Relaxed structures: Fm-3m Al(100) on Fm-3m VN(100)

1 cell of Al(100) on 1 of VN(100), with [01-1] along [011]; the film is strained by +3.1% and +3.1% in the plane and −2.9% along its normal. The learned potential PET-MAD placed the film on the substrate, for up to three pairs of terminations. DFT then relaxed up to 6 Å on each side of the interface, with the rest of the substrate held and the rest of the film rigid, and the same atoms of each slab alone.

The interface (Al6N6V6), relaxed in r2SCAN+rVV10:
18
Lattice="2.8987 0 0 0 2.8987 0 0 0 35.84" pbc="T T F"
N 0.005 0.003 6.912
V 1.45 1.45 7.161
V 0.002 2.895 8.962
N 1.453 1.447 9.073
N 0 0 11.108
V 1.449 1.449 11.108
V 2.895 2.887 13.082
N 1.445 1.44 13.184
N 2.893 2.877 15.198
V 1.442 1.431 15.325
V 0.003 2.87 17.147
N 1.451 1.418 17.419
Al 1.45 1.458 19.356
Al 0.002 0.012 21.22
Al 1.452 1.459 23.14
Al 0.005 0.009 25.165
Al 1.454 1.458 27.127
Al 0.002 0.006 29.107

The strained slab of Fm-3m Al(100) alone (Al6), relaxed in r2SCAN+rVV10:
6
Lattice="2.8987 0 0 0 2.8987 0 0 0 23.04" pbc="T T F"
Al 1.474 1.058 6.595
Al 0.024 2.507 8.539
Al 1.474 1.058 10.439
Al 0.025 2.507 12.503
Al 1.474 1.057 14.465
Al 0.023 2.504 16.445
